Relaxed structures: In0.4375Ga0.5625Sb/In0.5Al0.5Sb on In0.25Al0.75Sb(001)

Each layer is strained to the substrate's lattice, and an alloy is one quasirandom cell.

Bulk In0.5Al0.5Sb, strained in its (001) plane (8 Al, 8 In and 16 Sb atoms), relaxed in r2SCAN+rVV10:
32
Lattice="8.8459 0 0 0 8.8459 0 0 0 12.8513" pbc="T T T"
Al 4.452 4.45 0.759
Al 8.814 4.452 0.759
Al 4.455 8.816 0.76
In 8.814 8.814 0.758
Sb 2.211 4.425 2.211
Sb 2.305 0.003 2.308
Sb 6.632 4.518 2.315
Sb 6.538 8.757 2.411
In 2.248 2.247 3.969
In 6.603 2.244 3.975
In 2.245 6.604 3.969
Al 6.603 6.606 3.971
Sb 8.755 6.634 5.519
Sb 0.005 2.207 5.622
Sb 4.518 6.539 5.622
Sb 4.423 2.302 5.726
Al 4.451 4.454 7.274
In 8.813 4.455 7.27
In 4.453 8.812 7.275
In 8.811 8.809 7.276
Sb 2.301 4.52 8.835
Sb 6.54 4.426 8.93
Sb 2.209 8.752 8.937
Sb 6.632 0.001 9.033
In 2.243 2.244 10.487
Al 6.606 2.243 10.486
Al 2.241 6.602 10.485
Al 6.608 6.606 10.486
Sb 8.753 2.304 12.048
Sb 0 6.537 11.953
Sb 4.426 6.631 12.048
Sb 4.521 2.211 12.143

A superlattice of the two layers (12 Al, 14 Ga, 22 In and 48 Sb atoms), relaxed in r2SCAN:
96
Lattice="8.8459 0 0 0 8.8459 0 0 0 38.2572" pbc="T T T"
Ga 4.455 4.454 0.818
In 8.814 4.458 0.805
Ga 4.457 8.813 0.838
In 8.816 8.808 0.809
Sb 2.308 4.519 2.35
Sb 6.536 4.424 2.448
Sb 2.295 8.743 2.378
Sb 6.554 0 2.478
In 2.25 2.223 3.959
Ga 6.578 2.229 3.965
Ga 2.263 6.615 3.952
Ga 6.591 6.618 3.957
Sb 0.002 6.556 5.392
Sb 8.738 2.299 5.495
Sb 4.428 6.632 5.514
Sb 4.517 2.209 5.616
Ga 8.806 4.462 7.036
Ga 4.45 4.453 7.052
Ga 4.458 8.812 7.055
In 8.809 8.816 7.061
Sb 2.215 4.426 8.491
Sb 2.317 0.003 8.581
Sb 6.615 4.52 8.602
Sb 6.526 8.747 8.692
In 2.283 2.24 10.247
In 2.265 6.611 10.244
Ga 6.566 6.61 10.242
In 6.578 2.234 10.252
Sb 8.738 6.631 11.733
Sb 0.009 2.212 11.851
Sb 4.52 6.616 11.94
Sb 4.43 2.222 12.055
Ga 4.459 4.455 13.505
In 8.81 4.462 13.486
Ga 4.461 8.808 13.5
In 8.812 8.804 13.483
Sb 2.307 4.523 15.031
Sb 2.3 8.739 15.041
Sb 6.538 4.424 15.137
Sb 6.549 8.844 15.148
In 2.257 2.215 16.627
Ga 6.576 2.22 16.64
Ga 2.268 6.623 16.628
Ga 6.59 6.625 16.637
Sb 0.006 6.567 18.064
Sb 8.744 2.281 18.161
Sb 4.428 6.635 18.203
Sb 4.517 2.206 18.301
Al 8.812 4.455 19.7
Al 4.452 4.45 19.752
Al 4.457 8.815 19.764
In 8.813 8.816 19.753
Sb 2.198 4.426 21.184
Sb 2.304 0.003 21.304
Sb 6.644 4.522 21.287
Sb 6.541 8.754 21.408
In 2.246 2.254 22.957
In 6.61 2.251 22.956
In 2.241 6.599 22.958
Al 6.609 6.6 22.959
Sb 8.754 6.63 24.512
Sb 0.005 2.211 24.614
Sb 4.52 6.534 24.609
Sb 4.428 2.309 24.71
Al 4.454 4.454 26.267
In 8.815 4.454 26.267
In 4.455 8.814 26.26
In 8.812 8.81 26.265
Sb 2.303 4.522 27.827
Sb 6.541 4.427 27.925
Sb 2.21 8.752 27.928
Sb 6.634 0.002 28.026
In 2.238 2.246 29.478
Al 6.61 2.246 29.481
Al 2.238 6.602 29.479
Al 6.613 6.606 29.48
Sb 0.001 6.53 30.957
Sb 4.426 6.629 31.033
Sb 4.519 2.215 31.127
Sb 8.753 2.314 31.052
Al 4.448 4.449 32.597
Al 8.815 4.453 32.634
Al 4.452 8.817 32.586
In 8.813 8.816 32.601
Sb 2.312 0.002 34.138
Sb 2.23 4.427 34.077
Sb 6.607 4.516 34.175
Sb 6.528 8.755 34.238
In 2.282 2.23 35.821
In 6.577 2.227 35.822
In 2.275 6.621 35.823
Al 6.577 6.621 35.817
Sb 8.753 6.634 37.317
Sb 0.008 2.209 37.424
Sb 4.522 6.629 37.528
Sb 4.43 2.215 37.63
